Relaxed crystal structures

ScTh2PS4 (Pbam), relaxed in r2SCAN:
{"group": "Pbam", "cell": {"a": 7.778, "b": 11.58, "c": 3.962}, "sites": [["Th", "4h", 0.0224, 0.324, 0.5], ["Sc", "2a", 0, 0, 0], ["P", "2c", 0, 0.5, 0], ["S", "4h", 0.1615, 0.0944, 0.5], ["S", "4g", 0.3224, 0.3065, 0]]}

ScTh2PS4 (Pmc21), relaxed in r2SCAN:
{"group": "Pmc2_1", "cell": {"a": 3.981, "b": 7.713, "c": 11.52}, "sites": [["Th", "2b", 0.5, 0.7884, 0.33], ["Th", "2b", 0.5, 0.7238, 0.6897], ["Sc", "2a", 0, 0.7501, 0.0049], ["S", "2a", 0, 0.7489, 0.5085], ["S", "2b", 0.5, 0.9174, 0.0971], ["S", "2b", 0.5, 0.5775, 0.9179], ["P", "2a", 0, 0.0727, 0.3099], ["S", "2a", 0, 0.4225, 0.7039]]}

LaThPS3 (P21/m), relaxed in r2SCAN:
{"group": "P2_1/m", "cell": {"a": 8.137, "b": 4.013, "c": 8.294, "beta": 90.22}, "sites": [["La", "2e", 0.2403, 0.25, 0.1246], ["Th", "2e", 0.2835, 0.25, 0.6313], ["P", "2e", 0.0009, 0.25, 0.4159], ["S", "2e", 0.0109, 0.25, 0.8433], ["S", "2e", 0.6275, 0.25, 0.1334], ["S", "2e", 0.637, 0.25, 0.6167]]}

AcThPS3 (P21/m), relaxed in r2SCAN:
{"group": "P2_1/m", "cell": {"a": 8.224, "b": 4.069, "c": 8.46, "beta": 90.27}, "sites": [["Ac", "2e", 0.2426, 0.25, 0.1234], ["Th", "2e", 0.2826, 0.25, 0.6282], ["P", "2e", 0.0005, 0.25, 0.4184], ["S", "2e", 0.016, 0.25, 0.8386], ["S", "2e", 0.6278, 0.25, 0.1413], ["S", "2e", 0.635, 0.25, 0.6115]]}

LaThPS3 (Pc), relaxed in r2SCAN:
{"group": "Pc", "cell": {"a": 7.983, "b": 4.197, "c": 8.245, "beta": 89.88}, "sites": [["Th", "2a", 0.27, 0.5718, 0.372], ["La", "2a", 0.7387, 0.9541, 0.6419], ["S", "2a", 0.6308, 0.5211, 0.3842], ["S", "2a", 0.3682, 0.9654, 0.6399], ["P", "2a", 0.0126, 0.5732, 0.1141], ["S", "2a", 0.0176, 0.8897, 0.9037]]}

La2GaPS6 (Pc), relaxed in r2SCAN:
{"group": "Pc", "cell": {"a": 6.699, "b": 7.642, "c": 11.149, "beta": 124.3}, "sites": [["La", "2a", 0.21, 0.881, 0.25], ["La", "2a", 0.7862, 0.6342, 0.7474], ["P", "2a", 0.1306, 0.3477, 0.0643], ["Ga", "2a", 0.8361, 0.1387, 0.923], ["S", "2a", 0.2757, 0.4282, 0.9514], ["S", "2a", 0.3871, 0.2529, 0.2684], ["S", "2a", 0.9373, 0.557, 0.0702], ["S", "2a", 0.6994, 0.0572, 0.0568], ["S", "2a", 0.5749, 0.2879, 0.7255], ["S", "2a", 0.0793, 0.9277, 0.9351]]}

LaTh2PS4 (Pmc21), relaxed in r2SCAN:
{"group": "Pmc2_1", "cell": {"a": 4.146, "b": 7.511, "c": 12.614}, "sites": [["Th", "2b", 0.5, 0.7793, 0.3355], ["Th", "2b", 0.5, 0.7414, 0.6936], ["La", "2a", 0, 0.716, 0.014], ["S", "2a", 0, 0.7207, 0.5186], ["S", "2b", 0.5, 0.9102, 0.1189], ["S", "2b", 0.5, 0.5812, 0.8933], ["P", "2a", 0, 0.0587, 0.314], ["S", "2a", 0, 0.4335, 0.7224]]}

AgScP2S6 (P-31c), relaxed in r2SCAN:
{"group": "P-31c", "cell": {"a": 6.196, "c": 13.49}, "sites": [["Sc", "2a", 0, 0, 0.25], ["Ag", "2d", "2/3", "1/3", 0.25], ["P", "4f", "1/3", "2/3", 0.168], ["S", "12i", 0.3065, 0.3392, 0.1265]]}
